Relaxed surfaces of Ga2SbAs (P-4m2)

Miller indices refer to the conventional cell with roughly a = 4.2 Å, c = 6.0 Å. A slab's termination, or an adsorbate's site, needn't be the most stable one. Unless it was free, the lattice is the bulk crystal's, which may come from another functional.

A (100) slab (4 As, 8 Ga and 4 Sb atoms), relaxed in r2SCAN+rVV10 with the first 8 atoms held:
16
Lattice="4.1569 0 0 0 5.8799 0 0 0 28.829" pbc="T T F"
Sb 0 0 11.297
Ga 2.078 1.571 11.297
As 2.078 2.94 13.375
Ga 0 4.309 13.375
Sb 0 0 15.454
Ga 2.078 1.571 15.454
As 2.078 2.94 17.532
Ga 0 4.309 17.532
Sb 0 5.741 6.808
Ga 2.078 1.137 7.705
Ga 0 4.381 9.107
As 2.078 2.99 9.273
Sb 0 0.022 19.635
Ga 2.078 1.598 19.623
Ga 0 3.904 21.295
As 2.078 2.714 21.829

A (112) slab (7 As, 14 Ga and 7 Sb atoms), relaxed in r2SCAN+rVV10:
28
Lattice="5.8787 0 0 0 8.3146 0 0 0 26.8951" pbc="T T F"
Sb 0.137 4.221 6.833
As 0.071 8.212 7.091
Ga 4.876 2.004 7.64
Ga 4.642 6.262 7.732
Ga 1.311 4.23 9.231
Ga 1.4 8.222 9.179
Sb 2.847 2.094 9.263
As 2.824 6.201 9.346
As 5.797 4.14 11.324
Ga 4.351 6.159 11.324
Sb 5.82 0.011 11.368
Ga 4.308 2.146 11.444
Ga 1.377 4.082 13.344
As 2.847 2.081 13.448
Sb 2.851 6.238 13.448
Ga 1.377 0.079 13.551
Ga 4.308 2.015 15.451
Sb 5.82 4.151 15.527
As 5.797 0.022 15.571
Ga 4.351 6.317 15.571
As 2.824 6.275 17.549
Sb 2.847 2.068 17.632
Ga 1.4 4.254 17.716
Ga 1.311 8.246 17.664
Ga 4.642 6.214 19.163
Ga 4.876 2.157 19.255
As 0.071 4.264 19.804
Sb 0.137 8.254 20.062

A (113) slab (14 As, 28 Ga and 14 Sb atoms), relaxed in r2SCAN+rVV10:
56
Lattice="5.8787 0 0 0 21.1972 0 0 0 25.6948" pbc="T T F"
Sb 5.219 20.653 7.317
As 3.3 14.413 7.727
As 5.796 3.88 7.788
Ga 4.488 1.852 8.204
Sb 5.78 8.37 8.401
Ga 2.356 12.22 8.52
Ga 2.245 16.412 8.577
Ga 4.737 5.941 8.676
Sb 3.154 19.02 8.693
Ga 4.065 10.33 9.201
Ga 1.192 20.761 9.28
As 0.073 12.075 9.553
As 2.624 1.566 9.715
Ga 4.689 14.184 9.77
Ga 1.261 3.634 9.857
Sb 0.16 16.434 10.24
Sb 2.695 5.788 10.301
Ga 1.123 7.917 10.755
Ga 4.454 18.476 10.928
As 2.76 9.732 11.266
As 5.875 20.403 11.395
Ga 4.282 1.147 11.596
Ga 1.376 11.734 11.626
Sb 3.01 13.843 11.869
Sb 5.693 3.304 12
Ga 1.555 15.942 12.413
Ga 4.179 5.427 12.478
As 5.701 7.339 12.847
As 2.987 17.937 12.847
Ga 4.179 9.25 13.217
Ga 1.555 19.932 13.282
Sb 5.693 11.373 13.695
Sb 3.01 0.834 13.826
Ga 1.376 2.943 14.069
Ga 4.282 13.53 14.099
As 5.875 15.472 14.3
As 2.76 4.945 14.429
Ga 4.454 17.398 14.767
Ga 1.123 6.76 14.94
Sb 2.695 8.889 15.394
Sb 0.16 19.44 15.455
Ga 1.261 11.043 15.838
Ga 4.689 0.493 15.924
As 2.624 13.111 15.98
As 0.073 2.602 16.142
Ga 1.192 15.114 16.415
Ga 4.065 4.348 16.494
Ga 4.737 8.736 17.019
Sb 3.154 16.854 17.002
Ga 2.245 19.462 17.117
Ga 2.356 2.457 17.174
Sb 5.78 6.307 17.294
Ga 4.488 12.825 17.491
As 5.796 10.797 17.907
As 3.3 0.264 17.967
Sb 5.219 15.222 18.378

A (210) slab (14 As, 28 Ga and 14 Sb atoms), relaxed in r2SCAN+rVV10:
56
Lattice="9.295 0 0 0 11.7597 0 0 0 27.2931" pbc="T T F"
As 6.963 8.36 7.272
Sb 9.108 0.09 7.687
Sb 8.858 6.448 7.656
Ga 2.17 10.888 8.027
Ga 5.011 7.715 8.51
Ga 3.72 0.959 8.573
As 2.61 3.057 8.846
Ga 7.68 10.05 8.957
As 2.852 8.768 9.065
Ga 7.763 4.83 9.389
Ga 0.818 1.557 9.717
Ga 0.829 7.386 9.834
Sb 5.732 11.671 9.838
Sb 5.426 5.699 10.051
As 8.376 2.963 10.857
Ga 3.55 4.025 10.864
Ga 3.82 10.178 10.926
As 8.419 8.807 10.953
Ga 6.484 1.567 11.722
Sb 1.847 5.826 11.712
Sb 1.838 11.757 11.7
Ga 6.514 7.433 11.8
As 4.615 2.848 12.73
Ga 9.288 4.314 12.742
As 4.656 8.774 12.762
Ga 0.067 10.166 12.764
Ga 2.8 7.35 13.632
Sb 7.461 11.755 13.599
Ga 2.777 1.47 13.661
Sb 7.411 5.875 13.694
As 0.921 2.894 14.531
Ga 5.51 4.286 14.529
As 0.962 8.728 14.563
Ga 5.585 10.193 14.551
Ga 8.358 1.553 15.493
Sb 3.739 5.877 15.593
Ga 8.388 7.446 15.572
Sb 3.731 11.706 15.581
As 6.453 2.927 16.34
Ga 1.757 4.298 16.367
As 6.496 8.843 16.436
Ga 2.027 9.905 16.429
Sb 0.151 11.579 17.242
Ga 4.748 1.506 17.459
Sb 9.14 5.792 17.455
Ga 4.759 7.436 17.576
Ga 7.109 10.71 17.904
As 2.725 2.888 18.228
Ga 7.193 4.17 18.336
As 2.967 8.937 18.447
Ga 1.857 6.839 18.72
Ga 0.566 1.835 18.783
Ga 3.407 5.008 19.266
Sb 6.015 0.568 19.637
Sb 5.764 5.969 19.606
As 7.909 2.481 20.021
